Relaxed point defects in Pt3Si2 (Cmcm)

Each is one defect in a periodic cell, named by the atoms that it adds and removes. Nearby atoms may have rearranged, and its site needn't be the most stable one. Unless it was free, the lattice is the bulk crystal's, which may come from another functional.

One interstitial Ar atom (ArPt48Si32), relaxed in r2SCAN with the lattice free:
81
Lattice="-6.8145 0.0736 -7.4728 0 0 14.9455 13.4923 11.918 7.4728" pbc="T T T"
Pt -5.273 0.504 -1.926
Pt -1.534 0.455 -1.873
Si -1.653 2.952 -1.888
Si 3.268 8.961 -1.866
Si 1.366 6.232 -0.641
Pt 0.009 4.193 -0.447
Pt 4.995 10.075 -0.409
Si 6.633 11.939 0.191
Pt -1.71 1.987 0.405
Pt 3.169 7.996 0.434
Pt 1.513 1.946 0.474
Si -0.146 3.193 1.862
Ar 2.171 5.364 1.862
Si 4.917 9.037 1.862
Pt 1.512 1.946 3.25
Pt 6.731 7.911 3.249
Pt -1.71 1.987 3.32
Pt 3.169 7.996 3.291
Si 4.878 6.249 3.469
Si 6.633 11.939 3.533
Si 10.117 11.905 3.931
Pt 4.995 10.075 4.134
Pt 3.454 3.798 4.229
Pt 0.009 4.193 4.171
Pt 8.383 10.04 4.169
Si 1.366 6.232 4.365
Pt 3.431 6.372 5.482
Pt 6.269 6.416 5.467
Pt -1.534 0.455 5.598
Si 1.685 2.898 5.551
Si -1.653 2.952 5.613
Si 6.623 8.909 5.568
Si 3.268 8.961 5.59
Pt -5.273 0.504 5.65
Pt 0.107 4.015 7.01
Pt 3.366 4.066 7.025
Pt 4.995 10.038 7.05
Pt 8.361 10.061 6.99
Si 1.58 6.056 7.163
Si 10.078 11.946 7.276
Si 4.882 6.093 7.468
Si 6.669 11.925 7.642
Pt 3.188 7.916 7.844
Pt -1.571 1.887 7.913
Pt 1.774 1.867 7.879
Pt 6.747 7.883 7.87
Si -3.422 2.692 9.335
Si 0.213 3.103 9.335
Si 3.424 3.056 9.335
Pt 3.341 5.537 9.335
Pt 6.215 5.543 9.335
Pt 0.638 5.578 9.335
Si 4.927 9.036 9.335
Si 8.359 9.058 9.335
Pt 8.482 11.491 9.335
Pt 11.515 11.514 9.335
Pt -1.571 1.887 10.757
Pt 1.774 1.867 10.791
Pt 3.188 7.916 10.826
Pt 6.747 7.883 10.8
Si 6.669 11.925 11.028
Si 4.882 6.093 11.202
Si 10.078 11.946 11.394
Si 1.58 6.056 11.507
Pt 3.366 4.066 11.645
Pt 4.995 10.038 11.62
Pt 0.107 4.015 11.66
Pt 8.361 10.061 11.68
Si 1.685 2.898 13.119
Si 6.623 8.909 13.102
Pt 3.431 6.372 13.188
Pt 6.269 6.416 13.203
Pt 3.454 3.798 14.441
Pt 8.383 10.04 14.501
Si 10.116 11.905 14.739
Si 4.878 6.249 15.201
Pt 6.731 7.911 15.421
Pt 4.97 4.507 16.808
Si 8.414 9.084 16.808
Pt 11.5 11.461 16.808
Pt 8.511 11.552 16.808
